Relaxed structures: CuAl3As2Te2

In CuAl3As2Te2, every Te atom was replaced by S or Se. Each began in the structure of CuAl3As2Te2, and the atoms and the lattice relaxed within its symmetry.

CuAl3As2Te2 (P-4m2), relaxed in r2SCAN+D3(BJ)-ATM (our DFT code):
{"group": "P-4m2", "cell": {"a": 4.104, "c": 11.753}, "sites": [["Al", "1d", 0, 0, 0.5], ["Al", "2f", 0.5, 0.5, 0.2655], ["As", "2g", 0, 0.5, 0.3825], ["Cu", "1a", 0, 0, 0], ["Te", "2g", 0, 0.5, 0.8727]]}

CuAl3As2S2 (P-4m2), relaxed in PBEsol (our DFT code):
{"group": "P-4m2", "cell": {"a": 3.88, "c": 10.807}, "sites": [["Al", "1d", 0, 0, 0.5], ["Al", "2f", 0.5, 0.5, 0.2313], ["As", "2g", 0, 0.5, 0.3649], ["Cu", "1a", 0, 0, 0], ["S", "2g", 0, 0.5, 0.8865]]}

CuAl3As2Se2 (P-4m2), relaxed in r2SCAN+D3(BJ)-ATM (our DFT code):
{"group": "P-4m2", "cell": {"a": 3.959, "c": 11.225}, "sites": [["Al", "1d", 0, 0, 0.5], ["Al", "2f", 0.5, 0.5, 0.2467], ["As", "2g", 0, 0.5, 0.3727], ["Cu", "1a", 0, 0, 0], ["Se", "2g", 0, 0.5, 0.8782]]}

CuAl3As2Se2 (P-4m2), held on the lattice of CuAl3As2Te2, relaxed in r2SCAN (our DFT code):
{"group": "P-4m2", "cell": {"a": 4.12, "c": 11.802}, "sites": [["Al", "1d", 0, 0, 0.5], ["Al", "2f", 0.5, 0.5, 0.2497], ["As", "2g", 0, 0.5, 0.3742], ["Cu", "1a", 0, 0, 0], ["Se", "2g", 0, 0.5, 0.8738]]}

CuAl3As2Se2 (P-4m2), held on the lattice of CuAl3As2Te2, relaxed in PBEsol (our DFT code):
{"group": "P-4m2", "cell": {"a": 4.111, "c": 11.724}, "sites": [["Al", "1d", 0, 0, 0.5], ["Al", "2f", 0.5, 0.5, 0.2472], ["As", "2g", 0, 0.5, 0.373], ["Cu", "1a", 0, 0, 0], ["Se", "2g", 0, 0.5, 0.8785]]}

CuAl3As2Se2 (P-4m2), held on the lattice of CuAl3As2Te2, relaxed in LDA (GPAW):
{"group": "P-4m2", "cell": {"a": 4.078, "c": 11.611}, "sites": [["Al", "1d", 0, 0, 0.5], ["Al", "2f", 0.5, 0.5, 0.2463], ["As", "2g", 0, 0.5, 0.3725], ["Cu", "1a", 0, 0, 0], ["Se", "2g", 0, 0.5, 0.8799]]}
